Relaxed structures from a DFT study of La in place of Hf paired with a vacancy of O at the 180° domain wall on (010) in polar orthorhombic (Pca21) Hf0.5Zr0.5O2

They can include metastable forms and reference structures, such as a clean host or a free molecule. Learned potentials proposed many of the starting structures, and made any amorphous part.

The defect with the wall at one place (Hf27LaO111Zr28, charge +1), relaxed in r2SCAN+rVV10:
167
Lattice="5.0629 5.2509 0 -5.0629 5.2509 0 0.001 0.0001 35.2089" pbc="T T T"
O -1.283 1.369 0.25
O -1.282 6.621 0.249
O -3.832 6.501 0.255
O 1.231 6.502 0.255
Hf 0.012 2.806 1.173
Zr -2.522 5.073 1.182
Zr 2.541 5.072 1.182
Hf 0.011 8.057 1.173
O 1.896 3.269 2.116
O -0.623 4.567 2.144
O 1.896 8.52 2.117
O -0.624 9.818 2.144
O -0.613 1.943 2.9
O -3.154 5.902 2.925
O 1.909 5.902 2.925
O -0.613 7.194 2.9
Hf 0.034 0.184 3.863
Hf 0.034 5.435 3.863
Zr -2.497 7.712 3.859
Zr 2.566 7.712 3.859
O -1.228 3.882 4.813
O -3.773 4.018 4.81
O 1.29 4.018 4.81
O -1.228 9.133 4.813
O 1.293 1.394 5.243
O -1.222 6.508 5.242
O 3.841 6.507 5.241
O 1.293 6.645 5.243
Hf 0.037 2.818 6.171
Zr -2.495 5.095 6.18
Zr 2.568 5.095 6.18
Hf 0.037 8.069 6.171
O -3.151 3.292 7.13
O 1.912 3.292 7.13
O -0.603 4.582 7.153
O -0.604 9.832 7.153
O -0.608 1.965 7.91
O -3.145 5.914 7.938
O 1.918 5.914 7.939
O -0.608 7.216 7.91
Hf 0.032 0.208 8.861
Hf 0.032 5.459 8.861
Zr -2.5 7.727 8.857
Zr 2.562 7.726 8.858
O 1.259 3.915 9.803
O -1.26 4.028 9.802
O 3.805 4.028 9.803
O 1.259 9.165 9.804
O -1.229 1.284 10.261
O 1.286 1.408 10.253
O -1.229 6.535 10.26
O 1.285 6.66 10.256
Hf -0.009 2.84 11.153
Zr -2.541 5.112 11.16
Zr 2.522 5.111 11.163
Hf -0.012 8.09 11.156
O -1.88 3.317 12.131
O 3.175 3.311 12.125
O -4.426 4.592 12.157
O 0.634 4.594 12.159
O 0.61 1.98 12.897
O -1.91 5.937 12.929
O 3.148 5.934 12.93
O 0.606 7.231 12.906
Hf -0.042 0.217 13.844
Hf -0.051 5.466 13.843
Zr -2.577 7.746 13.838
Zr 2.49 7.752 13.835
O 1.222 3.904 14.837
O 3.779 4.055 14.827
O 1.238 9.156 14.834
O -1.299 4.072 14.853
O 1.211 1.266 15.225
O -1.309 1.459 15.241
O 1.203 6.526 15.24
O -1.314 6.698 15.259
Hf -0.031 2.847 16.172
Zr 2.489 5.145 16.157
Zr -2.567 5.151 16.186
Hf -0.022 8.087 16.157
O 3.258 3.383 17.191
O -4.373 4.549 17.196
O 0.677 4.574 17.241
O -1.8 3.399 17.26
O 0.692 1.94 17.827
O 3.148 5.992 17.866
O 0.616 7.194 17.91
O -1.88 5.952 17.968
Hf -0.113 0.213 18.801
Zr -2.57 7.808 18.82
Hf -0.082 5.455 18.895
Zr 2.413 7.811 18.858
O 1.201 3.875 19.87
O 1.15 9.196 19.883
O 3.715 4.171 19.954
O 1.166 1.26 20.134
O -1.304 1.562 20.095
O -1.316 4.149 20.207
O 1.189 6.503 20.273
O -1.318 6.85 20.263
Hf 0.046 2.729 21.165
Zr 2.455 5.187 21.273
Zr -2.623 5.371 21.259
Hf 0.036 8.074 21.28
O 0.741 4.399 22.312
O -3.548 3.984 22.435
O -1.512 8.924 22.456
O 1.124 1.766 22.59
O 3.373 6.645 22.553
O -1.691 5.964 22.928
O 0.661 6.988 22.93
La 4.99 5.305 23.848
Hf -0.039 5.331 24.018
Zr -2.512 7.675 24.051
Zr 2.31 7.701 24.062
O -1.408 3.974 24.843
O 1.137 3.77 24.93
O 3.626 3.913 25.115
O 1.161 8.965 25.177
O 1.2 6.399 25.321
O -3.782 6.537 25.384
O -1.278 6.563 25.372
O 3.659 6.636 25.362
Hf -0.084 2.723 26.344
Zr -2.615 5.042 26.393
Zr 2.434 5.05 26.422
Hf -0.131 7.992 26.459
O -1.886 3.279 27.326
O 0.582 4.509 27.316
O 3.152 3.277 27.42
O 0.61 9.775 27.398
O 0.614 1.887 28.051
O -1.883 5.908 28.07
O 3.172 5.904 28.085
O 0.667 7.1 28.054
Hf -0.067 0.147 29.09
Hf -0.062 5.381 29.071
Zr -2.61 7.673 29.104
Zr 2.483 7.694 29.069
O 1.181 3.838 30.013
O -1.331 3.998 30.016
O 3.733 4.002 30.034
O 1.191 9.078 30.022
O -1.324 1.377 30.435
O -3.873 6.462 30.441
O 1.196 6.463 30.424
O -1.315 6.607 30.43
Hf -0.071 2.784 31.406
Zr -2.598 5.056 31.415
Zr 2.462 5.068 31.411
Hf -0.066 8.029 31.396
O -1.931 3.257 32.339
O 3.124 3.251 32.333
O 0.581 4.548 32.358
O 0.585 9.794 32.362
O 0.604 1.922 33.11
O -1.919 5.883 33.138
O 3.147 5.884 33.137
O 0.609 7.171 33.107
Hf -0.035 0.171 34.09
Hf -0.036 5.424 34.09
Zr -2.566 7.692 34.087
Zr 2.497 7.69 34.091
O -1.256 3.874 35.006
O -3.801 3.995 35.006
O 1.261 3.996 35.004
O -1.256 9.126 35.005

The defect with the wall at one place (Hf27LaO111Zr28, charge +1), relaxed in r2SCAN+rVV10:
167
Lattice="5.0629 5.2509 0 -5.0629 5.2509 0 0.001 0.0001 35.2089" pbc="T T T"
O -1.233 1.364 0.208
O -3.779 6.492 0.212
O 1.284 6.491 0.211
O -1.232 6.614 0.211
Hf 0.061 2.791 1.112
Zr -2.473 5.063 1.118
Zr 2.592 5.062 1.114
Hf 0.06 8.042 1.113
O -3.127 3.259 2.077
O 1.935 3.26 2.081
O -0.589 4.54 2.111
O -0.586 9.795 2.102
O -0.567 1.925 2.855
O -3.108 5.874 2.884
O 1.948 5.882 2.879
O -0.567 7.181 2.861
Hf 0.075 0.155 3.801
Hf 0.078 5.414 3.799
Zr -2.457 7.692 3.797
Zr 2.61 7.681 3.789
O -1.193 3.845 4.794
O -3.745 3.983 4.78
O 1.317 4.007 4.777
O -1.202 9.1 4.777
O -1.177 6.458 5.205
O 3.88 6.46 5.184
O -3.731 6.625 5.19
O 1.34 6.629 5.206
Hf 0.06 2.77 6.111
Zr -2.469 5.051 6.109
Zr 2.587 5.082 6.136
Hf 0.062 8.021 6.12
O 1.893 3.287 7.088
O -0.652 9.752 7.128
O -0.662 4.484 7.22
O 1.874 8.535 7.155
O -0.635 1.905 7.814
O -3.147 5.899 7.825
O 1.896 5.904 7.927
O -0.587 7.138 7.857
Zr -2.46 7.676 8.744
Hf 0.089 0.136 8.762
Hf 0.062 5.392 8.843
Zr 2.626 7.715 8.844
O 1.349 3.925 9.758
O -1.193 9.098 9.801
O -3.739 4.011 9.85
O -1.184 3.829 10.05
O 1.275 1.425 10.076
O 3.89 6.385 10.093
O -1.232 6.422 10.192
O 1.332 6.664 10.317
Zr 2.591 5.044 11.007
Hf 0.142 2.687 11.242
Zr -2.535 5.125 11.204
Hf -0.034 7.999 11.2
O 1.013 4.336 12.241
O 3.651 3.986 12.378
O 1.348 8.879 12.397
O -1.235 1.75 12.519
O -3.419 6.773 12.489
O -1.48 4.487 12.785
O -0.525 6.895 12.816
La -4.934 5.369 13.796
Zr -2.308 2.792 13.949
Hf 0.132 5.247 13.928
Zr -2.183 7.716 13.983
O 1.615 4.094 14.874
O 1.396 6.719 14.891
O -0.905 3.811 15.044
O -3.47 4.099 15.102
O -0.99 8.953 15.093
O -1.062 6.417 15.271
O -3.526 6.736 15.292
O -1.167 1.361 15.357
Zr 2.817 5.082 16.335
Hf 0.316 7.968 16.34
Hf 0.259 2.733 16.385
Zr -2.279 5.147 16.424
O -3.022 3.306 17.35
O 2.024 3.331 17.33
O -0.474 9.766 17.335
O -0.491 4.502 17.359
O 1.917 5.999 17.9
O -0.58 7.116 17.949
O -0.522 1.875 18.026
O -3.104 5.959 18.041
Zr -2.333 2.463 19.041
Hf 0.185 5.42 19.026
Zr -2.352 7.723 19.035
Hf -4.884 5.4 19.053
O -1.062 3.848 19.987
O -3.606 4.026 19.988
O 1.456 4.038 19.973
O -1.061 9.091 19.983
O -1.079 1.217 20.392
O -1.072 6.481 20.372
O -3.623 6.645 20.396
O 1.447 6.64 20.357
Hf 0.184 2.794 21.364
Zr -2.342 5.084 21.371
Zr 2.715 5.075 21.377
Hf 0.191 8.04 21.363
O -3.015 3.266 22.293
O 2.043 3.268 22.294
O -0.473 4.557 22.32
O -0.476 9.8 22.32
O -0.504 1.926 23.061
O -3.044 5.889 23.096
O 2.011 5.896 23.088
O -0.508 7.176 23.059
Zr -2.399 7.693 24.047
Zr 2.665 7.695 24.047
Hf 0.135 0.174 24.051
Hf 0.133 5.427 24.053
O -3.713 3.872 24.96
O 1.349 3.873 24.959
O -1.166 3.995 24.963
O -1.166 9.245 24.962
O -1.138 1.247 25.416
O -1.139 6.5 25.418
O -3.686 6.619 25.417
O 1.378 6.619 25.415
Hf 0.079 2.8 26.341
Zr -2.451 5.066 26.347
Zr 2.613 5.065 26.346
Hf 0.079 8.052 26.342
O -1.812 3.257 27.279
O -4.352 4.558 27.308
O 0.711 4.558 27.308
O -1.812 8.509 27.28
O 0.694 1.928 28.064
O -1.825 5.889 28.088
O 3.239 5.889 28.087
O 0.694 7.178 28.064
Hf 0.044 0.166 29.031
Hf 0.044 5.417 29.031
Zr -2.487 7.695 29.023
Zr 2.576 7.695 29.023
O 1.3 3.859 29.976
O -1.216 3.996 29.973
O 3.847 3.996 29.972
O 1.3 9.11 29.976
O -1.219 1.37 30.407
O -3.765 6.485 30.405
O 1.298 6.485 30.404
O -1.219 6.62 30.407
Hf 0.034 2.791 31.338
Zr -2.497 5.067 31.343
Zr 2.566 5.067 31.343
Hf 0.033 8.042 31.338
O -1.848 3.26 32.291
O 0.671 4.552 32.316
O -1.848 8.51 32.29
O 0.67 9.803 32.316
O 0.668 1.929 33.073
O -1.855 5.88 33.101
O 3.208 5.88 33.1
O 0.667 7.18 33.073
Hf 0.026 0.169 34.027
Hf 0.026 5.419 34.027
Zr -2.504 7.687 34.019
Zr 2.559 7.689 34.02
O -1.202 3.871 34.964
O -3.751 3.984 34.966
O 1.313 3.984 34.967
O -1.203 9.121 34.961

The defect with the wall at one place (Hf27LaO111Zr28, charge +1), relaxed in r2SCAN+rVV10:
167
Lattice="5.0629 5.2509 0 -5.0629 5.2509 0 0.001 0.0001 35.2089" pbc="T T T"
O -1.286 1.377 0.237
O -3.831 6.504 0.236
O 1.232 6.504 0.236
O -1.286 6.627 0.237
Hf 0.013 2.803 1.152
Zr -2.52 5.07 1.152
Zr 2.543 5.07 1.152
Hf 0.013 8.054 1.151
O 1.902 3.26 2.102
O -0.624 4.554 2.132
O 1.901 8.511 2.103
O -0.624 9.805 2.132
O -0.598 1.926 2.887
O -3.146 5.883 2.909
O 1.917 5.883 2.91
O -0.599 7.176 2.886
Hf 0.05 0.159 3.843
Hf 0.049 5.411 3.842
Zr -2.483 7.687 3.83
Zr 2.58 7.688 3.83
O -1.212 3.849 4.802
O -3.76 3.986 4.799
O 1.302 3.984 4.798
O -1.212 9.099 4.801
O -1.203 6.471 5.229
O 3.86 6.472 5.229
O -3.748 6.611 5.231
O 1.315 6.611 5.23
Hf 0.055 2.775 6.152
Zr -2.476 5.054 6.156
Zr 2.588 5.052 6.151
Hf 0.055 8.025 6.153
O -3.128 3.244 7.118
O 1.933 3.245 7.12
O -0.588 4.529 7.146
O -0.586 9.781 7.144
O -0.578 1.908 7.902
O -3.121 5.858 7.93
O 1.944 5.856 7.922
O -0.575 7.16 7.901
Hf 0.058 0.147 8.844
Hf 0.067 5.391 8.846
Zr -2.47 7.666 8.835
Zr 2.593 7.658 8.828
O 1.296 3.847 9.8
O -1.221 3.945 9.799
O 1.29 9.095 9.786
O -1.225 9.213 9.796
O -1.195 6.456 10.243
O 1.324 6.586 10.24
O 3.866 6.461 10.262
O -3.741 6.587 10.253
Zr -2.51 5.021 11.122
Hf 0.026 8.01 11.13
Hf 0.025 2.753 11.153
Zr 2.559 5.035 11.16
O -1.85 3.229 12.138
O 0.677 4.503 12.145
O -1.849 8.477 12.111
O 0.681 9.752 12.153
O 0.617 1.881 12.915
O -1.864 5.838 12.894
O 0.663 7.138 12.863
O 3.189 5.836 12.975
Hf -0.031 5.391 13.799
Zr -2.519 7.613 13.803
Zr 2.535 7.651 13.843
Hf 0.007 0.081 13.854
O 1.279 3.804 14.786
O -1.256 9.154 14.826
O -1.246 3.955 14.869
O 1.253 9.02 14.852
O -3.77 6.346 15.188
O 1.239 6.411 15.161
O -1.24 6.635 15.213
O 3.801 6.515 15.402
Zr 2.437 4.961 16.034
Hf 0.055 2.732 16.192
Zr -2.447 5.053 16.227
Hf 0.064 7.97 16.22
O 0.821 4.442 17.219
O -3.909 4.174 17.341
O -1.539 3.142 17.384
O 3.528 3.68 17.388
O 1.024 1.851 17.683
O -1.631 6.073 17.8
O 1.01 6.916 17.762
La 4.915 5.403 18.795
Hf -0.029 5.411 18.934
Zr -2.583 7.774 18.993
Zr 2.317 7.971 18.997
O 1.071 3.863 19.88
O -1.431 4.204 19.958
O 3.547 4.06 20.076
O 1.096 9.107 20.084
O -1.47 1.571 20.184
O 1.126 6.518 20.276
O -1.325 6.723 20.263
O 1.212 1.374 20.363
Hf -0.149 2.832 21.31
Zr -2.666 5.189 21.375
Zr 2.349 5.167 21.369
Hf -0.177 8.083 21.408
O -1.94 3.367 22.303
O 0.565 4.574 22.299
O 3.115 3.365 22.374
O 0.582 9.84 22.357
O 0.589 1.961 23.002
O -1.883 6.01 23.022
O 3.169 6.006 22.992
O 0.634 7.171 22.997
Hf -0.105 0.223 24.041
Hf -0.096 5.458 24.045
Zr 2.441 7.775 24.024
Zr 2.416 2.512 24.056
O 1.14 3.899 24.987
O -1.369 4.078 24.986
O 3.693 4.083 24.999
O 1.148 9.14 24.987
O 1.156 1.267 25.39
O -1.363 1.45 25.377
O 1.163 6.519 25.378
O -1.352 6.687 25.385
Hf -0.102 2.832 26.375
Zr -2.633 5.122 26.378
Zr 2.43 5.131 26.378
Hf -0.096 8.084 26.368
O -1.937 3.324 27.322
O 3.123 3.322 27.32
O 0.585 4.576 27.348
O 0.589 9.825 27.351
O 0.603 7.193 28.048
O 0.599 1.944 28.051
O -1.918 5.947 28.078
O 3.151 5.95 28.076
Hf -0.072 0.198 29.062
Hf -0.074 5.45 29.061
Zr -2.604 7.736 29.05
Zr 2.458 7.735 29.054
O 1.183 3.884 30.002
O -1.332 4.037 30.001
O 3.731 4.038 30
O 1.183 9.133 30.003
O 1.188 1.259 30.417
O -1.33 1.408 30.421
O 1.188 6.51 30.416
O -1.329 6.66 30.42
Hf -0.07 2.816 31.377
Zr -2.602 5.098 31.381
Zr 2.46 5.097 31.38
Hf -0.07 8.067 31.377
O -1.938 3.287 32.318
O 3.125 3.287 32.318
O 0.585 4.574 32.343
O 0.585 9.825 32.344
O 0.598 1.947 33.094
O -1.92 5.904 33.122
O 3.142 5.904 33.122
O 0.599 7.198 33.093
Hf -0.037 0.187 34.068
Hf -0.037 5.438 34.068
Zr -2.567 7.705 34.058
Zr 2.496 7.704 34.058
O -1.256 3.882 34.988
O -3.805 4 34.993
O 1.258 4.001 34.993
O -1.256 9.133 34.988

The defect with the wall at one place (Hf27LaO111Zr28, charge +1), relaxed in r2SCAN+rVV10:
167
Lattice="5.0629 5.2509 0 -5.0629 5.2509 0 0.001 0.0001 35.2089" pbc="T T T"
O -1.29 1.372 0.237
O -3.835 6.5 0.235
O 1.228 6.5 0.236
O -1.29 6.623 0.237
Hf 0.009 2.798 1.151
Zr -2.523 5.066 1.15
Zr 2.539 5.066 1.151
Hf 0.009 8.049 1.15
O 1.895 3.256 2.103
O -0.63 4.547 2.133
O 1.895 8.507 2.103
O -0.63 9.798 2.133
O -0.603 1.92 2.885
O -3.151 5.878 2.907
O 1.912 5.878 2.908
O -0.603 7.171 2.885
Hf 0.047 0.153 3.84
Hf 0.047 5.404 3.84
Zr -2.486 7.683 3.828
Zr 2.577 7.683 3.828
O -1.215 3.838 4.805
O -3.763 3.983 4.804
O 1.299 3.983 4.804
O -1.215 9.089 4.806
O 1.312 1.361 5.226
O -1.206 6.458 5.224
O 3.857 6.459 5.224
O 1.313 6.611 5.227
Hf 0.047 2.765 6.152
Zr -2.482 5.049 6.155
Zr 2.582 5.05 6.154
Hf 0.049 8.015 6.155
O 1.898 3.255 7.141
O 1.903 8.503 7.142
O -0.623 4.503 7.169
O -0.621 9.755 7.168
O -0.601 1.881 7.882
O -3.147 5.87 7.904
O 1.923 5.865 7.909
O -0.598 7.133 7.88
Hf 0.07 0.132 8.843
Hf 0.077 5.373 8.845
Zr -2.461 7.663 8.829
Zr 2.606 7.66 8.832
O -1.184 3.805 9.828
O -3.736 3.963 9.816
O 1.322 3.96 9.83
O -1.191 9.069 9.821
O -1.173 6.433 10.23
O -3.717 6.589 10.238
O 1.347 6.587 10.245
O 3.895 6.438 10.256
Zr -2.449 5.027 11.146
Hf 0.08 8.004 11.143
Hf 0.084 2.736 11.176
Zr 2.616 5.024 11.172
O 1.952 3.219 12.135
O 1.953 8.46 12.14
O -0.581 4.48 12.176
O -0.56 9.746 12.179
O -3.106 5.814 12.916
O -0.573 7.111 12.867
O -0.544 1.881 12.976
O 1.982 5.831 12.956
Hf 0.07 5.401 13.832
Zr -2.435 7.596 13.82
Zr 2.634 7.669 13.833
Hf -4.96 5.348 13.889
O 1.325 3.826 14.772
O -1.188 3.942 14.849
O -1.21 9.132 14.823
O 1.319 9.091 14.808
O -3.679 6.546 15.241
O -1.134 6.482 15.246
O 1.357 6.605 15.216
O 3.922 6.371 15.426
Zr 2.469 4.959 16.029
Hf 0.081 2.75 16.189
Zr -2.386 5.026 16.224
Hf 0.107 8.018 16.186
O 0.752 4.541 17.161
O -1.627 3.122 17.309
O -3.969 4.25 17.258
O 3.467 3.696 17.384
O 0.933 1.965 17.78
O 0.871 7.023 17.843
O -1.741 6.044 17.869
La -0.134 0.155 18.795
Hf -0.046 5.441 18.947
Zr -2.581 7.775 19.016
Zr 2.326 7.964 19.016
O 1.084 3.899 19.878
O -1.421 4.186 19.951
O 3.568 4.051 20.083
O 1.114 9.12 20.081
O -1.465 1.565 20.184
O 1.137 6.53 20.3
O -1.317 6.71 20.296
O 1.218 1.388 20.393
Hf -0.137 2.841 21.311
Zr -2.654 5.189 21.38
Zr 2.359 5.163 21.369
Hf -0.162 8.089 21.414
O -1.939 3.362 22.299
O 0.567 4.579 22.302
O 3.118 3.359 22.376
O 0.585 9.846 22.358
O 0.58 1.97 23.015
O -1.892 6 23.038
O 3.166 6.003 22.999
O 0.627 7.177 23.013
Hf -0.102 0.225 24.044
Zr 2.446 7.774 24.027
Zr 2.42 2.512 24.06
Hf -0.093 5.459 24.051
O 1.145 3.901 24.99
O -1.365 4.074 24.989
O 3.697 4.081 25.001
O 1.153 9.142 24.989
O 1.159 1.268 25.396
O -1.36 1.448 25.382
O 1.167 6.521 25.384
O -1.349 6.685 25.392
Hf -0.099 2.832 26.377
Zr -2.63 5.121 26.379
Zr 2.434 5.129 26.38
Hf -0.092 8.085 26.37
O -1.936 3.322 27.324
O 3.125 3.32 27.322
O 0.586 4.576 27.35
O 0.59 9.825 27.353
O 0.598 1.944 28.055
O -1.919 5.945 28.082
O 3.151 5.948 28.08
O 0.602 7.193 28.052
Hf -0.072 0.196 29.064
Hf -0.074 5.448 29.062
Zr -2.604 7.734 29.052
Zr 2.458 7.733 29.055
O 1.183 3.882 30.003
O -1.331 4.035 30.002
O 3.732 4.035 30.002
O 1.184 9.132 30.004
O 1.188 1.257 30.419
O -1.33 1.405 30.423
O 1.188 6.508 30.418
O -1.33 6.657 30.422
Hf -0.07 2.814 31.377
Zr -2.603 5.095 31.38
Zr 2.46 5.095 31.38
Hf -0.071 8.065 31.378
O -1.939 3.284 32.318
O 3.123 3.284 32.318
O 0.583 4.571 32.344
O 0.583 9.822 32.344
O 0.595 1.944 33.095
O -1.923 5.9 33.123
O 3.139 5.9 33.123
O 0.596 7.195 33.094
Hf -0.04 0.184 34.067
Hf -0.04 5.434 34.067
Zr -2.57 7.701 34.057
Zr 2.493 7.701 34.057
O -1.259 3.878 34.987
O -3.809 3.996 34.993
O 1.254 3.996 34.993
O -1.259 9.129 34.987

The defect with the wall at one place (Hf27LaO111Zr28, charge +1), relaxed in r2SCAN+rVV10:
167
Lattice="5.0629 5.2509 0 -5.0629 5.2509 0 0.001 0.0001 35.2089" pbc="T T T"
O -1.215 1.38 0.238
O -3.761 6.511 0.239
O 1.302 6.51 0.239
O -1.215 6.631 0.238
Hf 0.079 2.808 1.155
Zr -2.454 5.076 1.157
Zr 2.609 5.077 1.158
Hf 0.079 8.059 1.155
O -3.101 3.268 2.099
O 1.962 3.268 2.099
O -0.563 4.562 2.128
O -0.562 9.813 2.127
O -0.547 1.937 2.883
O -3.093 5.89 2.907
O 1.97 5.89 2.907
O -0.547 7.187 2.883
Hf 0.095 0.17 3.841
Hf 0.094 5.421 3.842
Zr -2.438 7.697 3.831
Zr 2.625 7.697 3.832
O -1.171 3.858 4.797
O -3.72 3.999 4.795
O 1.344 3.999 4.795
O -1.172 9.108 4.796
O -1.166 1.227 5.217
O -1.166 6.478 5.218
O -3.711 6.629 5.221
O 1.352 6.628 5.22
Hf 0.086 2.784 6.149
Hf 0.085 8.035 6.149
Zr -2.445 5.07 6.154
Zr 2.618 5.069 6.151
O -3.129 3.275 7.128
O 1.933 3.275 7.13
O -0.59 4.525 7.158
O -0.589 9.777 7.154
O -0.575 1.906 7.869
O -3.12 5.889 7.896
O 1.94 5.892 7.893
O -0.575 7.159 7.871
Hf 0.089 0.149 8.836
Hf 0.092 5.404 8.836
Zr -2.442 7.686 8.828
Zr 2.621 7.68 8.823
O -1.176 3.837 9.814
O -3.723 3.982 9.805
O 1.341 3.995 9.807
O -1.179 9.09 9.81
O -1.162 6.454 10.224
O 3.899 6.457 10.216
O -3.708 6.612 10.229
O 1.358 6.616 10.234
Hf 0.086 2.765 11.144
Zr -2.444 5.043 11.141
Hf 0.085 8.018 11.15
Zr 2.62 5.06 11.162
O 1.946 3.256 12.119
O -0.577 9.772 12.145
O -3.13 3.257 12.151
O -0.596 4.503 12.182
O -0.571 1.896 12.861
O -3.107 5.854 12.91
O 1.935 5.874 12.944
O -0.57 7.136 12.874
Hf 0.11 0.132 13.823
Hf 0.076 5.392 13.84
Zr -2.463 7.635 13.804
Zr 2.624 7.671 13.85
O -1.204 9.072 14.725
O 1.317 3.923 14.763
O -1.191 3.824 14.86
O -3.739 3.952 14.855
O 3.917 6.424 15.16
O -1.155 6.456 15.231
O -3.706 6.614 15.273
O 1.387 6.574 15.368
Zr 2.653 4.949 15.996
Hf 0.065 2.775 16.19
Zr -2.445 5.067 16.189
Hf 0.06 8.002 16.204
O -0.819 9.649 17.077
O -0.666 4.504 17.224
O 1.774 3.488 17.28
O 1.753 8.673 17.338
O -0.859 1.871 17.742
O -2.895 6.068 17.897
O -0.501 7.167 17.957
La -4.889 5.28 18.91
Zr -2.352 2.58 18.969
Hf -0.072 5.366 18.952
Zr -2.444 7.763 18.978
O 1.725 6.133 19.402
O 1.164 3.784 19.89
O -1.304 4.069 19.974
O 3.714 3.952 20.056
O 1.327 8.789 20.224
O -0.998 6.534 20.409
O -3.554 6.645 20.445
O -1.209 1.436 20.492
Zr 2.525 5.153 21.309
Hf 0.074 2.787 21.375
Zr -2.488 5.083 21.445
Hf -0.129 8.108 21.499
O 0.71 4.646 22.254
O -1.712 3.388 22.407
O 3.19 3.415 22.395
O -4.37 4.625 22.362
O 0.829 7.142 22.943
O 0.737 1.965 23.088
O -1.749 6.032 23.055
O 3.269 5.965 23.052
Hf 0.045 5.436 24.045
Hf 0.011 0.217 24.08
Zr -2.518 7.746 24.117
Zr 2.595 7.736 24.052
O 1.266 3.899 25.001
O -1.23 4.071 25.02
O 3.821 4.062 25.023
O 1.276 9.129 24.986
O -1.228 1.43 25.422
O -3.772 6.52 25.436
O 1.284 6.512 25.38
O -1.212 6.671 25.408
Hf 0.021 2.834 26.404
Zr -2.503 5.106 26.396
Zr 2.548 5.122 26.402
Hf 0.032 8.079 26.385
O -1.825 3.31 27.34
O -1.831 8.56 27.33
O -4.362 4.571 27.361
O 0.701 4.575 27.366
O 0.698 1.942 28.079
O -1.811 5.942 28.094
O 3.253 5.94 28.098
O 0.715 7.184 28.061
Hf 0.033 0.191 29.078
Hf 0.03 5.446 29.081
Zr -2.502 7.732 29.068
Zr 2.563 7.729 29.076
O 1.282 3.882 30.012
O -1.233 4.033 30.009
O 3.829 4.032 30.008
O 1.282 9.13 30.011
O -1.229 1.4 30.435
O -3.774 6.509 30.432
O 1.288 6.511 30.431
O -1.229 6.654 30.431
Hf 0.024 2.817 31.387
Zr -2.509 5.094 31.393
Zr 2.554 5.093 31.393
Hf 0.022 8.068 31.389
O -1.855 3.282 32.321
O -4.397 4.579 32.347
O 0.666 4.578 32.347
O -1.855 8.534 32.322
O 0.676 1.949 33.102
O -1.843 5.905 33.129
O 3.218 5.904 33.13
O 0.676 7.2 33.101
Hf 0.037 0.189 34.075
Hf 0.038 5.44 34.075
Zr -2.493 7.708 34.067
Zr 2.57 7.708 34.066
O -1.185 3.886 34.988
O -3.733 4.006 34.993
O 1.33 4.006 34.993
O -1.185 9.137 34.988
